Relaxed structures: Si0.75Ge0.25/Si0.9375Ge0.0625 on Ge(001)

Each layer is strained to the substrate's lattice, and an alloy is one quasirandom cell.

A superlattice of the two layers (Ge13Si83), relaxed in r2SCAN:
96
Lattice="7.9903 0 0 0 7.9903 0 0 0 31.904" pbc="T T T"
Si 0.03 3.995 0.644
Si 3.963 3.999 0.629
Si 0.002 0.002 0.677
Si 3.991 7.988 0.652
Si 5.98 0.018 1.976
Si 2.003 4 1.988
Ge 5.986 3.976 1.962
Si 2.009 7.986 1.989
Si 2.028 1.996 3.296
Si 5.96 1.977 3.314
Si 2.003 5.995 3.323
Ge 5.985 6.014 3.351
Ge 0.001 1.988 4.627
Si 3.991 2.015 4.652
Si 0.032 6.001 4.662
Si 3.961 5.975 4.686
Ge 3.991 0.008 6.028
Ge 0.027 4.013 6.018
Si 3.969 3.987 5.999
Ge 0.004 7.971 6.051
Si 2.003 0.026 7.393
Si 2.027 3.969 7.368
Ge 5.962 3.999 7.387
Si 5.987 7.987 7.412
Si 2.003 1.998 8.71
Si 5.989 1.977 8.737
Ge 2.008 5.993 8.717
Si 5.985 6.015 8.747
Si 0.011 1.996 10.038
Si 3.985 1.99 10.047
Si 4.014 6 10.076
Si 7.973 5.995 10.067
Si 0.006 0.009 11.379
Si 3.99 0.005 11.385
Si 0.024 3.988 11.36
Si 3.972 3.991 11.357
Si 5.992 0.028 12.689
Si 2.001 3.997 12.702
Ge 5.99 3.965 12.692
Si 2 7.988 12.71
Si 2.022 1.998 14.018
Si 5.969 1.969 14.046
Si 1.997 5.993 14.038
Ge 5.994 6.021 14.059
Ge 0.007 1.992 15.375
Si 3.989 1.992 15.37
Si 0.03 5.996 15.394
Si 3.966 5.997 15.387
Si 3.984 0.001 16.703
Si 0.003 4.017 16.716
Si 3.993 3.993 16.69
Si 0.012 7.967 16.729
Si 2.004 3.995 18.019
Si 5.988 4.001 18.019
Si 2.004 7.989 18.041
Si 5.988 7.984 18.021
Si 2 2.005 19.341
Si 5.99 1.997 19.335
Si 2.004 5.984 19.346
Si 5.987 5.992 19.348
Si 0.002 2.002 20.648
Si 3.994 2.002 20.661
Si 0.003 5.988 20.657
Si 3.992 5.988 20.67
Si 0.025 0.006 21.956
Si 3.971 0.001 21.97
Si -0.001 3.989 21.979
Si 3.996 3.993 21.992
Si 1.992 0.005 23.302
Ge 5.998 0.005 23.306
Si 1.992 3.99 23.303
Si 5.998 3.991 23.306
Si 1.996 1.999 24.633
Si 1.971 5.992 24.61
Si 6.018 5.966 24.631
Si 5.994 2.025 24.655
Si 0.003 2.003 25.961
Si 3.992 2.003 25.963
Si 0.003 5.987 25.958
Ge 3.992 5.987 25.96
Si 3.998 0.025 27.295
Si 7.987 0.001 27.271
Si 0.005 3.994 27.285
Si 3.99 3.97 27.31
Si 1.992 0.004 28.591
Si 5.998 0.005 28.606
Si 1.991 3.992 28.615
Si 5.998 3.99 28.609
Si 1.99 1.989 29.918
Si 5.999 1.997 29.934
Si 1.994 6.002 29.915
Si 5.995 5.994 29.922
Si 0.009 1.991 31.25
Si 3.985 1.993 31.233
Si 0.003 6 31.246
Si 3.99 5.998 31.229
